Relaxed surfaces of Pd7B4 (C2/c)

Miller indices refer to the conventional cell with roughly a = 22.3 Å, b = 5.5 Å, c = 5.5 Å, beta = 125.5°. A slab's termination, or an adsorbate's site, needn't be the most stable one. Unless it was free, the lattice is the bulk crystal's, which may come from another functional.

A (100) slab (8 B and 14 Pd atoms), relaxed in r2SCAN:
22
Lattice="5.4571 0 0 0 5.544 0 0 0 22.022" pbc="T T F"
Pd 0.502 0.384 7.296
Pd 3.231 5.16 7.296
B 4.19 1.378 7.908
B 1.461 4.166 7.908
Pd 2.331 2.3 8.399
Pd 5.059 3.244 8.399
B 0.454 1.385 9.144
B 3.183 4.159 9.144
Pd 4.107 0.426 9.832
Pd 1.379 5.118 9.832
Pd 0.65 2.312 11.011
Pd 3.379 3.231 11.011
Pd 2.65 0.426 12.19
Pd 5.379 5.118 12.19
B 0.847 1.385 12.878
B 3.575 4.159 12.878
Pd 4.427 2.3 13.623
Pd 1.699 3.244 13.623
B 2.568 1.378 14.114
B 5.296 4.166 14.114
Pd 0.798 0.384 14.726
Pd 3.527 5.16 14.726

A (100) slab with CO added as an adsorbate (16 B, 1 C, 1 O and 28 Pd atoms), relaxed in r2SCAN with the first 24 atoms held:
46
Lattice="5.4571 5.544 0 -5.4571 5.544 0 0 0 22.022" pbc="T T F"
Pd -2.226 5.16 6.046
Pd 3.231 5.16 6.046
Pd -4.955 5.928 6.046
Pd 0.502 5.928 6.046
B -1.267 1.378 6.658
B -3.996 4.166 6.658
B 1.461 4.166 6.658
B -1.267 6.922 6.658
Pd -0.398 3.244 7.149
Pd -3.127 7.844 7.149
Pd 2.331 7.844 7.149
Pd -0.398 8.788 7.149
B 0.454 1.385 7.894
B -2.274 4.159 7.894
B 3.183 4.159 7.894
B 0.454 6.929 7.894
Pd -4.078 5.118 8.582
Pd 1.379 5.118 8.582
Pd -1.35 5.97 8.582
Pd 4.107 5.97 8.582
Pd 0.65 2.312 9.761
Pd -2.078 3.231 9.761
Pd 0.65 7.856 9.761
Pd -2.078 8.775 9.761
Pd -0.005 5.036 10.997
Pd -2.702 6.135 10.992
Pd 2.707 6.113 11.003
Pd 0.003 10.538 10.964
B 0.806 1.309 11.534
B -1.926 4.209 11.547
B 3.58 4.21 11.529
B 0.797 6.949 11.571
Pd -0.863 2.413 12.374
Pd 1.849 3.154 12.374
Pd -0.875 7.999 12.472
Pd 1.86 8.69 12.473
B 0.146 4.166 13.014
B -2.573 6.956 13.044
B 2.894 6.95 13.03
Pd -1.708 5.091 13.429
Pd 3.811 5.106 13.362
Pd -4.397 5.991 13.407
Pd 1.023 6.025 13.425
B 0.263 9.514 13.686
C 0.264 9.341 15.154
O 0.23 9.233 16.302

A (100) slab with CO added as an adsorbate (16 B, 1 C, 1 O and 28 Pd atoms), relaxed in r2SCAN with the first 24 atoms held:
46
Lattice="5.4571 5.544 0 -5.4571 5.544 0 0 0 22.022" pbc="T T F"
Pd -2.226 5.16 6.046
Pd 3.231 5.16 6.046
Pd -4.955 5.928 6.046
Pd 0.502 5.928 6.046
B -1.267 1.378 6.658
B -3.996 4.166 6.658
B 1.461 4.166 6.658
B -1.267 6.922 6.658
Pd -0.398 3.244 7.149
Pd -3.127 7.844 7.149
Pd 2.331 7.844 7.149
Pd -0.398 8.788 7.149
B 0.454 1.385 7.894
B -2.274 4.159 7.894
B 3.183 4.159 7.894
B 0.454 6.929 7.894
Pd -4.078 5.118 8.582
Pd 1.379 5.118 8.582
Pd -1.35 5.97 8.582
Pd 4.107 5.97 8.582
Pd 0.65 2.312 9.761
Pd -2.078 3.231 9.761
Pd 0.65 7.856 9.761
Pd -2.078 8.775 9.761
Pd -2.813 5.973 10.931
Pd -0.087 10.705 10.933
Pd -0.081 5.09 10.952
Pd 2.656 5.918 11.007
B 0.84 1.402 11.639
B -1.913 4.162 11.622
B 0.821 6.92 11.621
B 3.604 4.134 11.654
Pd -1.054 2.32 12.362
Pd 1.692 3.247 12.366
Pd -1.065 7.803 12.367
Pd 1.647 8.809 12.365
B 2.493 6.947 12.825
B -0.241 9.707 12.801
B -0.174 4.171 12.888
B -2.941 6.891 12.855
Pd -1.974 5.135 13.48
Pd -4.709 5.915 13.482
Pd 0.744 5.942 13.495
Pd 3.497 5.209 13.606
C 3.491 5.575 15.511
O 3.501 5.767 16.633
